Relaxed surfaces of Ni2GaO4 (Fd-3m)

Miller indices refer to the conventional cell with roughly a = 8.2 Å. A slab's termination, or an adsorbate's site, needn't be the most stable one. Unless it was free, the lattice is the bulk crystal's, which may come from another functional.

A (311) slab (12 Ga, 24 Ni and 48 O atoms, net moment 36.1 μB), relaxed in r2SCAN:
84
Lattice="5.7918 0 0 0 19.2092 0 0 0 21.3889" pbc="T T F"
Ni 4.344 2.279 7.174
O 2.943 3.464 7.389
O 5.744 3.464 7.389
O 1.448 8.645 7.584
O 4.344 17.888 7.681
O 4.344 8.606 7.83
O 0.1 13.233 7.793
O 2.796 13.233 7.793
Ni 4.344 4.756 8.033
O 1.448 17.852 8.015
Ga 1.448 6.945 8.186
Ni 0.01 9.711 8.287
Ni 2.886 9.711 8.287
Ga 4.344 16.22 8.343
Ni 2.897 19.025 8.305
Ni 5.791 19.025 8.305
Ga 1.448 3.002 8.355
Ni 1.448 14.266 8.409
O 4.344 1.101 8.646
O 3.01 6.174 8.603
O 5.678 6.174 8.603
Ga 4.344 12.814 8.628
O 1.448 1.126 8.663
O 1.448 10.815 8.729
O 4.344 10.872 8.793
O 0.136 15.604 8.992
O 2.76 15.604 8.992
Ni 4.344 7.512 9.345
Ni 1.448 16.986 9.637
O 4.344 4.011 9.9
O 1.448 3.946 10.029
O 2.953 8.749 10.043
O 5.735 8.749 10.043
Ga 4.344 2.183 10.211
O 0.054 18.3 10.179
O 2.842 18.3 10.179
Ga 1.448 11.763 10.31
O 1.448 13.612 10.314
O 4.344 13.554 10.441
Ni 0 5.257 10.478
Ni 2.896 5.257 10.478
Ni 1.448 0.437 10.694
Ni 4.344 10.041 10.694
O 4.344 6.528 10.947
Ni 0 14.825 10.911
Ni 2.896 14.825 10.911
O 1.448 6.47 11.075
Ga 1.448 8.32 11.079
O 0.054 1.782 11.21
O 2.842 1.782 11.21
Ga 4.344 17.899 11.177
O 2.953 11.333 11.346
O 5.735 11.333 11.346
O 1.448 16.136 11.36
O 4.344 16.072 11.488
Ni 1.448 3.096 11.752
Ni 4.344 12.571 12.044
O 0.136 4.478 12.397
O 2.76 4.478 12.397
O 4.344 9.21 12.596
O 1.448 9.268 12.66
O 1.448 18.956 12.726
O 4.344 18.981 12.743
Ga 4.344 7.269 12.76
O 3.01 13.908 12.786
O 5.678 13.908 12.786
Ga 4.344 3.862 13.046
Ni 1.448 5.816 12.979
Ga 1.448 17.08 13.034
Ni 2.897 1.058 13.084
Ni 5.791 1.058 13.084
Ni 0.01 10.371 13.102
Ni 2.886 10.371 13.102
Ga 1.448 13.138 13.203
O 1.448 2.231 13.374
Ni 4.344 15.326 13.355
O 0.1 6.85 13.596
O 2.796 6.85 13.596
O 4.344 11.477 13.558
O 4.344 2.195 13.708
O 1.448 11.437 13.805
O 2.943 16.619 13.999
O 5.744 16.619 13.999
Ni 4.344 17.804 14.215

A (311) slab with F added as an adsorbate (1 F, 12 Ga, 24 Ni and 48 O atoms, net moment 33.1 μB), relaxed in r2SCAN with the first 45 atoms held:
85
Lattice="5.7918 0 0 0 19.2092 0 0 0 21.3889" pbc="T T F"
Ni 4.344 2.279 5.924
O 2.943 3.464 6.139
O 5.744 3.464 6.139
O 1.448 8.645 6.334
O 4.344 17.888 6.431
O 0.1 13.233 6.543
O 2.796 13.233 6.543
O 4.344 8.606 6.58
Ni 4.344 4.756 6.783
O 1.448 17.852 6.765
Ga 1.448 6.945 6.936
Ni 0.01 9.711 7.037
Ni 2.886 9.711 7.037
Ga 1.448 3.002 7.105
Ga 4.344 16.22 7.093
Ni 2.897 19.025 7.055
Ni 5.791 19.025 7.055
Ni 1.448 14.266 7.159
O 1.448 1.126 7.413
O 4.344 1.101 7.396
O 3.01 6.174 7.353
O 5.678 6.174 7.353
Ga 4.344 12.814 7.378
O 1.448 10.815 7.479
O 4.344 10.872 7.543
O 0.136 15.604 7.742
O 2.76 15.604 7.742
Ni 4.344 7.512 8.095
Ni 1.448 16.986 8.387
O 4.344 4.011 8.65
O 1.448 3.946 8.779
O 2.953 8.749 8.793
O 5.735 8.749 8.793
O 0.054 18.3 8.929
O 2.842 18.3 8.929
Ga 4.344 2.183 8.961
Ga 1.448 11.763 9.06
O 1.448 13.612 9.064
Ni 0 5.257 9.228
Ni 2.896 5.257 9.228
O 4.344 13.554 9.191
Ni 1.448 0.437 9.444
Ni 4.344 10.041 9.444
Ni 0 14.825 9.661
Ni 2.896 14.825 9.661
O 4.32 6.536 9.714
Ga 1.436 8.327 9.832
O 0.046 1.731 9.94
O 2.808 1.792 9.921
O 1.411 6.474 9.867
Ga 4.343 17.933 9.962
O 2.962 11.337 10.104
O 5.728 11.321 10.086
O 1.468 16.145 10.101
O 4.34 16.081 10.19
Ni 1.513 3.057 10.454
Ni 4.331 12.579 10.804
O 0.278 4.29 10.987
O 2.842 4.584 11.142
O 4.348 9.105 11.412
O 1.377 9.253 11.416
O 1.547 19.037 11.425
O 5.636 13.921 11.526
O 4.323 19.078 11.47
Ga 4.093 7.205 11.561
O 2.991 13.963 11.558
Ni 1.358 5.658 11.694
Ni 2.94 1.143 11.812
Ni 5.773 10.375 11.844
Ga 1.539 17.147 11.794
Ni 0.012 1.108 11.902
Ni 2.857 10.364 11.867
Ga 4.47 4.207 11.98
Ga 1.429 13.177 11.971
O 1.52 2.258 12.123
Ni 4.373 15.41 12.072
O 4.318 2.386 12.33
O 2.447 6.94 12.32
O 4.351 11.483 12.304
O 5.232 5.991 12.415
O 1.393 11.469 12.54
O 5.768 16.652 12.612
O 3.088 16.736 12.69
Ni 4.489 17.995 13.104
F 5.618 0.19 13.698

A (311) slab (12 Ga, 24 Ni and 48 O atoms, net moment 36.1 μB), relaxed in r2SCAN with the first 45 atoms held:
84
Lattice="5.7918 0 0 0 19.2092 0 0 0 21.3889" pbc="T T F"
Ni 4.344 2.279 5.924
O 2.943 3.464 6.139
O 5.744 3.464 6.139
O 1.448 8.645 6.334
O 4.344 17.888 6.431
O 0.1 13.233 6.543
O 2.796 13.233 6.543
O 4.344 8.606 6.58
Ni 4.344 4.756 6.783
O 1.448 17.852 6.765
Ga 1.448 6.945 6.936
Ni 0.01 9.711 7.037
Ni 2.886 9.711 7.037
Ga 1.448 3.002 7.105
Ga 4.344 16.22 7.093
Ni 2.897 19.025 7.055
Ni 5.791 19.025 7.055
Ni 1.448 14.266 7.159
O 1.448 1.126 7.413
O 4.344 1.101 7.396
O 3.01 6.174 7.353
O 5.678 6.174 7.353
Ga 4.344 12.814 7.378
O 1.448 10.815 7.479
O 4.344 10.872 7.543
O 0.136 15.604 7.742
O 2.76 15.604 7.742
Ni 4.344 7.512 8.095
Ni 1.448 16.986 8.387
O 4.344 4.011 8.65
O 1.448 3.946 8.779
O 2.953 8.749 8.793
O 5.735 8.749 8.793
O 0.054 18.3 8.929
O 2.842 18.3 8.929
Ga 4.344 2.183 8.961
Ga 1.448 11.763 9.06
O 1.448 13.612 9.064
Ni 0 5.257 9.228
Ni 2.896 5.257 9.228
O 4.344 13.554 9.191
Ni 1.448 0.437 9.444
Ni 4.344 10.041 9.444
Ni 0 14.825 9.661
Ni 2.896 14.825 9.661
O 4.322 6.538 9.716
Ga 1.437 8.325 9.828
O 0.053 1.747 9.929
O 2.823 1.789 9.939
O 1.414 6.471 9.87
Ga 4.343 17.93 9.944
O 2.953 11.325 10.105
O 5.733 11.316 10.089
O 1.454 16.15 10.109
O 4.339 16.091 10.229
Ni 1.53 3.071 10.454
Ni 4.332 12.569 10.799
O 0.28 4.294 10.987
O 2.85 4.579 11.147
O 4.35 9.1 11.411
O 1.374 9.236 11.421
O 2.985 13.926 11.546
O 5.65 13.909 11.524
O 1.528 19.033 11.494
O 4.34 19.068 11.497
Ga 4.101 7.203 11.561
Ni 1.363 5.662 11.702
Ni 0.012 1.19 11.832
Ni 2.952 1.164 11.837
Ni 5.773 10.362 11.845
Ga 1.489 17.141 11.771
Ni 2.856 10.35 11.868
Ga 4.478 4.221 11.987
Ga 1.426 13.142 11.957
O 1.544 2.294 12.13
Ni 4.346 15.353 12.094
O 2.468 6.933 12.339
O 4.351 11.473 12.302
O 4.348 2.394 12.396
O 5.237 5.992 12.429
O 1.39 11.445 12.554
O 2.974 16.66 12.744
O 5.76 16.675 12.697
Ni 4.368 17.861 12.943
